Relaxed structures from a DFT study of interstitial Pt at the extrinsic stacking fault on (111) in Si (Fd-3m)

They can include metastable forms, forms that only their symmetry keeps from distorting, and reference structures, such as a clean host or a free molecule. Many lattices were held, and may come from another functional. Learned potentials proposed many of the starting structures, and made any amorphous part.

A periodic cell with the fault and a point defect at one site (1 Pt and 240 Si atoms), relaxed in r2SCAN:
241
Lattice="11.54 -6.6626 0 0 13.3252 0 0 0 31.4439" pbc="T T T"
Si 9.615 -3.333 2.337
Si 3.844 -0.001 2.337
Si 7.69 -0.001 2.335
Si 11.538 -0.002 2.336
Si 1.921 3.329 2.337
Si 5.768 3.33 2.337
Si 9.614 3.33 2.337
Si 3.844 6.66 2.335
Si 7.691 6.661 2.337
Si 11.537 6.661 2.337
Si 1.921 9.993 2.337
Si 5.767 9.992 2.337
Si 11.538 -4.444 3.12
Si 5.767 -1.112 3.119
Si 9.613 -1.111 3.118
Si 3.845 2.219 3.121
Si 7.691 2.219 3.119
Si 11.538 2.219 3.119
Si 1.921 5.549 3.119
Si 5.768 5.55 3.119
Si 9.614 5.55 3.12
Si 3.845 8.88 3.118
Si 7.691 8.882 3.119
Si 1.921 12.214 3.12
Si 11.536 -4.445 5.474
Si 5.764 -1.113 5.472
Si 9.61 -1.111 5.47
Si 3.843 2.219 5.474
Si 7.689 2.219 5.473
Si 11.537 2.218 5.472
Si 1.919 5.548 5.472
Si 5.766 5.549 5.473
Si 9.612 5.549 5.474
Si 3.843 8.878 5.47
Si 7.69 8.882 5.472
Si 1.918 12.212 5.474
Si 7.687 -2.222 6.254
Si 11.532 -2.222 6.251
Si 1.92 1.108 6.258
Si 5.766 1.108 6.257
Si 9.613 1.11 6.255
Si 3.843 4.439 6.257
Si 7.689 4.439 6.257
Si 11.535 4.438 6.256
Si 1.919 7.768 6.254
Si 5.768 7.77 6.255
Si 9.612 7.77 6.256
Si 3.842 11.098 6.251
Si 7.684 -2.222 8.606
Si 11.527 -2.222 8.602
Si 1.918 1.108 8.612
Si 5.764 1.106 8.612
Si 9.612 1.111 8.608
Si 3.84 4.439 8.612
Si 7.687 4.438 8.611
Si 11.533 4.437 8.609
Si 1.918 7.766 8.607
Si 5.768 7.769 8.608
Si 9.61 7.769 8.609
Si 3.839 11.093 8.603
Si 9.605 -3.333 9.389
Si 3.841 -0.014 9.385
Si 7.691 -0.001 9.39
Si 11.533 -0.003 9.39
Si 1.908 3.334 9.385
Si 5.763 3.327 9.396
Si 9.61 3.33 9.397
Si 3.845 6.661 9.39
Si 7.689 6.657 9.397
Si 11.534 6.659 9.389
Si 1.916 9.985 9.389
Si 5.764 9.989 9.39
Si 9.598 -3.335 11.74
Si 3.837 -0.027 11.735
Si 7.695 -0.001 11.741
Si 11.532 -0.003 11.743
Si 1.895 3.336 11.735
Si 5.756 3.323 11.749
Si 3.847 6.664 11.741
Si 11.527 6.655 11.739
Si 1.911 9.98 11.74
Si 5.763 9.988 11.743
Si 9.605 3.331 11.75
Si 7.687 6.653 11.75
Si 11.517 -4.448 12.518
Si 5.779 -1.116 12.526
Si 9.613 -1.116 12.536
Si 3.811 2.2 12.475
Si 7.685 2.217 12.538
Si 11.526 2.214 12.536
Si 5.762 5.547 12.538
Si 9.612 5.549 12.546
Si 1.923 5.562 12.526
Si 3.84 8.883 12.536
Si 7.681 8.875 12.536
Si 1.906 12.197 12.518
Si 3.915 2.261 14.805
Si 11.511 -4.419 14.888
Si 5.854 -1.126 14.897
Si 9.63 -1.111 14.912
Si 7.717 2.237 14.912
Si 11.529 2.217 14.91
Si 1.952 5.632 14.897
Si 5.796 5.565 14.912
Si 9.647 5.569 14.924
Si 3.852 8.895 14.912
Si 7.684 8.876 14.91
Si 1.928 12.177 14.888
Si 3.908 -0.12 15.63
Si 1.851 3.444 15.629
Si 5.777 -3.334 15.706
Si 9.591 -3.33 15.696
Si 0.04 0.023 15.718
Si 7.73 0.021 15.715
Si 5.796 3.346 15.684
Si 9.629 3.347 15.706
Si 0.001 6.67 15.706
Si 3.884 6.683 15.715
Si 7.713 6.666 15.706
Si 1.911 9.971 15.696
Pt 2.808 1.62 16.851
Si 9.575 -3.356 18.05
Si 5.725 3.305 18.048
Si 1.881 9.97 18.05
Si 3.906 -0.103 18.125
Si 7.706 -0.006 18.068
Si 11.525 -0.005 18.059
Si 9.588 3.321 18.058
Si 1.864 3.433 18.125
Si 7.67 6.643 18.058
Si 11.5 6.64 18.085
Si 3.848 6.676 18.068
Si 5.758 9.983 18.059
Si 7.656 4.42 18.84
Si 7.672 -2.226 18.851
Si 11.459 -2.216 18.861
Si 5.786 1.086 18.872
Si 9.616 1.11 18.853
Si 11.505 4.421 18.853
Si 3.834 4.467 18.871
Si 1.909 7.757 18.851
Si 5.769 7.772 18.853
Si 9.581 7.753 18.853
Si 3.81 11.031 18.861
Si 1.84 1.063 18.975
Si 9.617 -5.552 21.226
Si 7.69 -2.22 21.226
Si 11.525 -2.22 21.233
Si 5.786 1.112 21.242
Si 9.621 1.114 21.227
Si 7.69 4.44 21.217
Si 3.856 4.454 21.242
Si 1.923 7.769 21.226
Si 5.776 7.775 21.227
Si 0 11.105 21.226
Si 3.84 11.091 21.234
Si 1.951 1.127 21.302
Si 5.77 -3.332 22.019
Si 9.609 -3.334 22.022
Si 0.003 0.002 22.017
Si 3.87 -0.011 22.03
Si 7.704 0 22.022
Si 5.775 3.334 22.024
Si 9.615 3.336 22.014
Si 1.925 3.357 22.03
Si 0 6.663 22.019
Si 3.852 6.672 22.022
Si 7.696 6.659 22.014
Si 1.917 9.988 22.022
Si 5.772 -3.331 24.372
Si 9.613 -3.333 24.373
Si 0 0 24.37
Si 3.856 -0.006 24.379
Si 7.699 -0.002 24.374
Si 1.923 3.343 24.379
Si 5.771 3.332 24.374
Si 9.615 3.333 24.367
Si 0.001 6.664 24.372
Si 3.848 6.668 24.374
Si 7.694 6.66 24.367
Si 1.92 9.992 24.373
Si 1.925 -1.111 25.152
Si 5.778 -1.113 25.161
Si 9.62 -1.112 25.156
Si 0.001 2.223 25.152
Si 3.847 2.221 25.151
Si 7.695 2.221 25.154
Si 11.536 2.222 25.155
Si 1.925 5.56 25.16
Si 5.771 5.553 25.154
Si 9.617 5.552 25.153
Si 3.847 8.887 25.156
Si 7.692 8.88 25.155
Si 1.924 -1.111 27.506
Si 5.774 -1.112 27.512
Si 9.619 -1.112 27.509
Si 0 2.221 27.506
Si 3.846 2.22 27.505
Si 7.694 2.22 27.507
Si 11.538 2.221 27.508
Si 1.924 5.556 27.512
Si 5.77 5.553 27.507
Si 9.617 5.552 27.507
Si 3.847 8.885 27.509
Si 7.693 8.881 27.508
Si 9.617 -5.553 28.29
Si 3.848 -2.22 28.291
Si 7.696 -2.223 28.293
Si 1.923 1.11 28.289
Si 5.77 1.111 28.289
Si 9.616 1.11 28.291
Si 0.002 4.441 28.291
Si 3.847 4.441 28.289
Si 7.694 4.442 28.29
Si 1.923 7.776 28.293
Si 5.769 7.773 28.291
Si 0 11.104 28.29
Si 3.846 -2.221 30.645
Si 7.694 -2.223 30.646
Si 1.922 1.109 30.643
Si 5.769 1.11 30.643
Si 9.616 1.109 30.644
Si 0 4.44 30.644
Si 3.846 4.44 30.643
Si 7.693 4.441 30.643
Si 1.922 7.774 30.645
Si 5.769 7.772 30.645
Si 9.616 7.772 30.644
Si -0.001 11.103 30.644
Si 5.769 -3.332 31.427
Si 9.617 -3.333 31.428
Si 3.846 0 31.427
Si 7.692 -0.001 31.426
Si 1.923 3.33 31.427
Si 5.769 3.33 31.427
Si 9.616 3.33 31.427
Si 0 6.662 31.427
Si 3.846 6.661 31.426
Si 7.693 6.662 31.427
Si 1.923 9.994 31.428
Si -0.001 13.324 31.427

A periodic cell with the fault and a point defect at one site (1 Pt and 240 Si atoms), relaxed in r2SCAN:
241
Lattice="11.54 -6.6626 0 0 13.3252 0 0 0 31.4439" pbc="T T T"
Si 5.77 -3.331 2.338
Si 9.617 -3.332 2.338
Si 0.001 0 2.339
Si 3.847 0.001 2.339
Si 7.693 0 2.339
Si 1.925 3.331 2.339
Si 5.77 3.331 2.339
Si 9.617 3.331 2.338
Si 0 6.662 2.338
Si 3.847 6.662 2.339
Si 7.694 6.662 2.338
Si 1.924 9.994 2.338
Si 7.694 -4.442 3.121
Si 1.924 -1.11 3.122
Si 5.77 -1.11 3.122
Si 9.617 -1.111 3.121
Si 0.001 2.221 3.122
Si 3.847 2.221 3.124
Si 7.694 2.221 3.122
Si 1.924 5.552 3.122
Si 5.771 5.552 3.122
Si 9.617 5.552 3.122
Si 0 8.883 3.121
Si 3.847 8.884 3.121
Si 7.693 -4.442 5.474
Si 1.924 -1.11 5.476
Si 5.769 -1.11 5.475
Si 9.618 -1.111 5.475
Si 0.001 2.221 5.476
Si 3.847 2.221 5.477
Si 7.693 2.221 5.475
Si 1.924 5.551 5.475
Si 5.77 5.551 5.476
Si 9.616 5.552 5.476
Si 0 8.883 5.474
Si 3.847 8.884 5.475
Si 9.617 -5.552 6.256
Si 3.847 -2.22 6.261
Si 7.693 -2.221 6.256
Si 1.924 1.111 6.26
Si 5.77 1.111 6.26
Si 9.617 1.111 6.256
Si 0.001 4.441 6.261
Si 3.847 4.442 6.26
Si 7.693 4.441 6.261
Si 1.924 7.773 6.256
Si 5.77 7.773 6.256
Si 0.001 11.104 6.256
Si 9.617 -5.552 8.609
Si 3.846 -2.219 8.616
Si 7.693 -2.221 8.609
Si 1.923 1.111 8.615
Si 5.769 1.111 8.614
Si 9.616 1.111 8.609
Si 0.001 4.441 8.616
Si 3.847 4.442 8.615
Si 7.692 4.441 8.616
Si 1.923 7.773 8.609
Si 5.77 7.773 8.609
Si 0 11.104 8.609
Si 5.771 -3.332 9.392
Si 9.615 -3.331 9.392
Si -0.001 -0.001 9.393
Si 3.847 0.003 9.402
Si 7.694 0 9.393
Si 1.926 3.33 9.401
Si 5.768 3.33 9.402
Si 9.619 3.331 9.393
Si 0 6.664 9.392
Si 3.847 6.664 9.393
Si 7.694 6.664 9.393
Si 1.922 9.993 9.392
Si 5.772 -3.333 11.744
Si 9.613 -3.332 11.744
Si 7.696 -0.002 11.744
Si 9.619 3.33 11.744
Si -0.001 6.665 11.744
Si 3.846 6.667 11.744
Si 7.694 6.666 11.744
Si 11.536 6.661 11.744
Si 1.92 9.992 11.744
Si 3.846 0.004 11.756
Si 1.926 3.33 11.755
Si 5.766 3.33 11.755
Si 7.693 -4.441 12.54
Si 11.535 -4.443 12.527
Si 5.773 -1.113 12.527
Si 9.62 -1.113 12.531
Si 7.698 2.22 12.527
Si 9.612 5.55 12.531
Si 1.922 5.557 12.527
Si 5.771 5.557 12.527
Si 0 8.883 12.54
Si 3.846 8.889 12.531
Si 1.92 12.211 12.527
Si 3.846 2.222 12.564
Si 7.692 -4.441 14.917
Si 11.529 -4.438 14.896
Si 5.772 -1.12 14.896
Si 9.622 -1.114 14.904
Si 3.846 2.222 14.949
Si 7.703 2.224 14.896
Si 9.61 5.549 14.904
Si 1.916 5.56 14.896
Si 5.778 5.56 14.896
Si 0 8.883 14.916
Si 3.846 8.891 14.904
Si 1.92 12.205 14.896
Si 9.614 -3.33 15.705
Si 3.846 -0.026 15.686
Si 7.695 -0.001 15.668
Si 11.538 0 15.705
Si 1.899 3.345 15.687
Si 5.793 3.345 15.686
Si 9.618 3.333 15.705
Si 3.846 6.666 15.669
Si 7.695 6.664 15.705
Si 11.537 6.662 15.669
Si 1.923 9.992 15.705
Si 5.769 9.993 15.705
Si 3.848 -0.122 18.029
Si 7.752 -0.031 18.01
Si 1.816 3.394 18.029
Si 5.876 3.392 18.028
Si 11.483 6.63 18.011
Si 3.849 6.73 18.01
Si 5.773 -3.329 18.06
Si 9.612 -3.335 18.06
Si 9.619 3.329 18.06
Si 0.002 6.666 18.06
Si 7.692 6.668 18.06
Si 1.917 9.993 18.06
Pt 3.846 2.221 18.608
Si 7.695 -2.227 18.844
Si 9.627 1.114 18.844
Si 11.536 4.433 18.844
Si 1.918 7.779 18.844
Si 5.777 7.782 18.844
Si 9.607 7.775 18.844
Si 11.495 -2.197 18.888
Si 1.792 1.037 18.891
Si 5.901 1.034 18.889
Si 7.734 4.467 18.888
Si 3.845 4.594 18.89
Si 3.844 11.056 18.888
Si 7.696 -2.219 21.222
Si 1.89 1.092 21.247
Si 5.802 1.093 21.246
Si 9.617 1.108 21.222
Si 11.536 4.443 21.222
Si 3.846 4.48 21.247
Si 1.926 7.775 21.222
Si 5.767 7.776 21.222
Si 9.616 7.771 21.222
Si 11.537 -2.218 21.252
Si 7.696 4.444 21.252
Si 3.846 11.101 21.251
Si 5.777 -3.332 22.017
Si 9.612 -3.336 22.017
Si 3.846 0.007 22.006
Si 7.714 -0.011 22.041
Si 1.928 3.329 22.007
Si 5.765 3.329 22.006
Si 9.621 3.326 22.017
Si 0.002 6.67 22.017
Si 3.847 6.688 22.041
Si 7.691 6.67 22.018
Si 11.519 6.651 22.042
Si 1.916 9.993 22.017
Si 5.773 -3.331 24.371
Si 9.615 -3.334 24.371
Si 3.846 0.002 24.361
Si 7.704 -0.006 24.387
Si 1.924 3.331 24.361
Si 5.768 3.331 24.361
Si 9.618 3.329 24.371
Si 0.002 6.665 24.371
Si 3.847 6.675 24.387
Si 7.692 6.666 24.371
Si 11.529 6.657 24.387
Si 1.92 9.994 24.371
Si 3.847 2.221 25.148
Si 7.693 -4.441 25.158
Si 1.924 -1.11 25.151
Si 5.769 -1.109 25.151
Si 9.625 -1.115 25.161
Si 0.001 2.221 25.151
Si 7.692 2.221 25.151
Si 9.608 5.548 25.161
Si 1.924 5.552 25.151
Si 5.77 5.552 25.152
Si 0 8.883 25.158
Si 3.847 8.894 25.161
Si 7.693 -4.442 27.511
Si 1.924 -1.111 27.506
Si 5.769 -1.11 27.506
Si 9.621 -1.113 27.513
Si 0.001 2.221 27.506
Si 3.847 2.221 27.503
Si 7.693 2.221 27.506
Si 9.613 5.55 27.513
Si 1.923 5.551 27.506
Si 5.77 5.551 27.506
Si 0 8.883 27.511
Si 3.847 8.888 27.513
Si 9.618 -5.553 28.291
Si 3.847 -2.218 28.295
Si 7.694 -2.22 28.291
Si 1.924 1.11 28.289
Si 5.77 1.111 28.289
Si 9.616 1.11 28.291
Si 0.003 4.44 28.295
Si 3.847 4.441 28.289
Si 7.691 4.44 28.295
Si 1.924 7.773 28.291
Si 5.77 7.773 28.291
Si 0 11.105 28.291
Si 9.618 -5.553 30.645
Si 3.847 -2.22 30.648
Si 7.693 -2.221 30.645
Si 1.924 1.11 30.644
Si 5.77 1.11 30.643
Si 9.616 1.11 30.645
Si 0.002 4.441 30.648
Si 3.847 4.441 30.644
Si 7.692 4.441 30.648
Si 1.924 7.772 30.645
Si 5.77 7.772 30.645
Si 0.001 11.105 30.645
Si 5.77 -3.332 31.428
Si 9.617 -3.331 31.429
Si 0.001 0 31.429
Si 3.847 0.001 31.429
Si 7.693 0 31.429
Si 1.925 3.33 31.429
Si 5.769 3.331 31.429
Si 9.617 3.331 31.428
Si 0 6.662 31.428
Si 3.847 6.662 31.429
Si 7.694 6.662 31.429
Si 1.924 9.994 31.428

A periodic cell with the fault and a point defect at one site (1 Pt and 240 Si atoms), relaxed in r2SCAN:
241
Lattice="11.54 -6.6626 0 0 13.3252 0 0 0 31.4439" pbc="T T T"
Si 5.726 3.306 -0.003
Pt 2.845 1.643 1.176
Si 5.779 -3.332 2.341
Si 0.039 0.023 2.326
Si 7.731 0.023 2.33
Si 9.629 3.348 2.341
Si 0.003 6.671 2.341
Si 3.885 6.686 2.331
Si 7.713 6.665 2.341
Si 9.593 -3.33 2.351
Si 3.905 -0.113 2.419
Si 5.794 3.346 2.365
Si 1.855 3.439 2.42
Si 1.912 9.974 2.35
Si 5.853 -1.122 3.143
Si 9.631 -1.11 3.131
Si 7.716 2.237 3.133
Si 11.53 2.218 3.135
Si 1.955 5.631 3.142
Si 5.795 5.565 3.133
Si 9.648 5.57 3.12
Si 3.854 8.897 3.131
Si 7.686 8.876 3.134
Si 11.512 -4.42 3.153
Si 3.911 2.258 3.246
Si 1.928 12.181 3.152
Si 11.518 -4.443 5.502
Si 5.782 -1.113 5.497
Si 9.613 -1.112 5.488
Si 7.689 2.222 5.489
Si 11.53 2.217 5.491
Si 5.768 5.549 5.489
Si 1.926 5.564 5.496
Si 9.618 5.553 5.48
Si 3.843 8.883 5.488
Si 7.685 8.878 5.491
Si 1.911 12.197 5.502
Si 3.821 2.206 5.557
Si 3.85 -2.222 6.271
Si 7.697 -2.229 6.283
Si 1.891 1.092 6.287
Si 5.771 1.106 6.286
Si 9.609 1.107 6.276
Si 0 4.446 6.272
Si 3.843 4.445 6.286
Si 7.695 4.443 6.269
Si 11.528 4.434 6.284
Si 1.918 7.781 6.282
Si 5.763 7.769 6.276
Si 9.603 7.767 6.284
Si 3.847 -2.221 8.627
Si 7.695 -2.225 8.635
Si 1.913 1.105 8.639
Si 5.773 1.108 8.638
Si 9.613 1.108 8.631
Si -0.001 4.443 8.627
Si 3.845 4.446 8.638
Si 7.692 4.442 8.626
Si 11.533 4.437 8.636
Si 1.92 7.777 8.635
Si 5.765 7.772 8.631
Si 9.609 7.769 8.636
Si 9.618 -3.333 9.415
Si 3.845 -0.001 9.412
Si 7.694 -0.004 9.419
Si 11.538 0 9.414
Si 1.921 3.331 9.412
Si 5.77 3.332 9.413
Si 9.611 3.328 9.416
Si 3.843 6.666 9.419
Si 7.687 6.66 9.416
Si 11.531 6.658 9.42
Si 1.922 9.997 9.415
Si 5.769 9.992 9.413
Si 9.615 -3.333 11.766
Si 3.843 -0.002 11.764
Si 7.691 -0.003 11.769
Si 11.537 -0.001 11.765
Si 1.92 3.33 11.765
Si 5.768 3.33 11.765
Si 9.612 3.328 11.767
Si 3.843 6.663 11.769
Si 7.688 6.66 11.767
Si 11.534 6.66 11.77
Si 1.921 9.994 11.766
Si 5.767 9.992 11.765
Si 3.844 2.22 12.55
Si 11.538 -4.444 12.553
Si 5.767 -1.113 12.552
Si 9.615 -1.113 12.554
Si 7.69 2.218 12.554
Si 11.537 2.22 12.551
Si 9.611 5.549 12.554
Si 1.92 5.551 12.552
Si 5.766 5.55 12.553
Si 3.844 8.884 12.554
Si 7.691 8.882 12.551
Si 1.92 12.214 12.553
Si 11.537 -4.443 14.925
Si 5.766 -1.112 14.924
Si 9.614 -1.112 14.925
Si 3.844 2.22 14.922
Si 7.69 2.219 14.925
Si 11.537 2.219 14.923
Si 1.92 5.55 14.924
Si 5.766 5.55 14.925
Si 9.613 5.55 14.926
Si 3.843 8.883 14.925
Si 7.69 8.882 14.923
Si 1.92 12.214 14.925
Si 9.613 -3.333 15.71
Si 3.843 -0.001 15.71
Si 7.69 -0.002 15.71
Si 11.537 -0.001 15.71
Si 1.92 3.329 15.71
Si 5.766 3.329 15.71
Si 9.613 3.329 15.71
Si 3.843 6.661 15.71
Si 7.689 6.661 15.71
Si 11.536 6.661 15.71
Si 1.92 9.993 15.71
Si 5.767 9.992 15.71
Si 9.613 -3.332 18.06
Si 3.843 -0.001 18.059
Si 7.69 -0.001 18.059
Si 11.536 -0.001 18.059
Si 1.92 3.33 18.059
Si 5.767 3.33 18.059
Si 9.614 3.329 18.059
Si 3.843 6.661 18.059
Si 7.69 6.662 18.059
Si 11.537 6.662 18.059
Si 1.92 9.993 18.06
Si 5.766 9.992 18.059
Si 7.689 -2.222 18.844
Si 11.537 -2.222 18.845
Si 1.92 1.109 18.846
Si 5.766 1.109 18.844
Si 9.613 1.109 18.846
Si 3.843 4.44 18.844
Si 7.691 4.441 18.843
Si 11.537 4.441 18.844
Si 1.92 7.771 18.844
Si 5.766 7.772 18.845
Si 9.613 7.772 18.844
Si 3.843 11.103 18.845
Si 7.688 -2.222 21.215
Si 11.536 -2.222 21.217
Si 1.919 1.109 21.219
Si 5.765 1.11 21.216
Si 9.612 1.109 21.218
Si 3.843 4.44 21.216
Si 7.692 4.442 21.214
Si 11.537 4.44 21.216
Si 1.919 7.77 21.215
Si 5.765 7.771 21.218
Si 9.613 7.773 21.215
Si 3.843 11.103 21.217
Si 9.611 -3.331 22
Si 3.843 -0.001 22.005
Si 7.687 -0.001 22.003
Si 11.536 -0.001 22.004
Si 1.92 3.33 22.005
Si 5.769 3.332 21.999
Si 9.615 3.331 22.002
Si 3.842 6.659 22.003
Si 7.691 6.662 22.002
Si 11.535 6.661 22.004
Si 1.92 9.99 22
Si 5.766 9.992 22.004
Si 9.609 -3.33 24.35
Si 5.772 3.333 24.349
Si 1.92 9.987 24.35
Si 3.842 -0.003 24.357
Si 7.685 -0.001 24.355
Si 11.534 -0.002 24.356
Si 1.918 3.329 24.357
Si 9.616 3.33 24.353
Si 3.841 6.656 24.355
Si 7.692 6.663 24.353
Si 11.533 6.659 24.356
Si 5.765 9.991 24.356
Si 11.529 -4.442 25.131
Si 5.764 -1.115 25.142
Si 9.608 -1.11 25.135
Si 3.85 2.223 25.13
Si 7.693 2.221 25.134
Si 11.537 2.219 25.138
Si 1.916 5.549 25.142
Si 9.61 5.549 25.143
Si 5.77 5.553 25.134
Si 3.843 8.876 25.135
Si 7.69 8.883 25.138
Si 1.917 12.206 25.131
Si 7.694 -4.441 27.493
Si 11.531 -4.439 27.482
Si 5.763 -1.117 27.498
Si 9.606 -1.106 27.487
Si 3.873 2.237 27.481
Si 7.699 2.223 27.486
Si 9.608 5.547 27.499
Si 1.913 5.55 27.498
Si 5.775 5.557 27.486
Si 0.001 8.884 27.493
Si 3.845 8.873 27.487
Si 1.921 12.206 27.482
Si 1.942 1.121 28.205
Si 7.689 -2.222 28.281
Si 11.522 -2.221 28.273
Si 5.785 1.108 28.268
Si 9.618 1.113 28.278
Si 7.685 4.437 28.289
Si 11.535 4.441 28.279
Si 3.852 4.457 28.268
Si 1.92 7.77 28.281
Si 5.773 7.774 28.278
Si 9.613 7.769 28.279
Si 3.837 11.089 28.273
Si 1.849 1.067 30.514
Si 7.672 -2.225 30.638
Si 11.454 -2.215 30.628
Si 5.789 1.088 30.618
Si 9.616 1.113 30.634
Si 7.657 4.421 30.649
Si 11.508 4.424 30.635
Si 3.837 4.47 30.618
Si 1.909 7.757 30.638
Si 5.772 7.772 30.634
Si 9.585 7.754 30.635
Si 3.809 11.027 30.628
Si 9.573 -3.356 31.438
Si 3.906 -0.104 31.351
Si 7.708 -0.005 31.418
Si 11.524 -0.004 31.427
Si 9.59 3.324 31.428
Si 1.863 3.435 31.351
Si 7.673 6.644 31.428
Si 11.506 6.643 31.4
Si 3.85 6.678 31.418
Si 1.88 9.969 31.438
Si 5.759 9.983 31.428
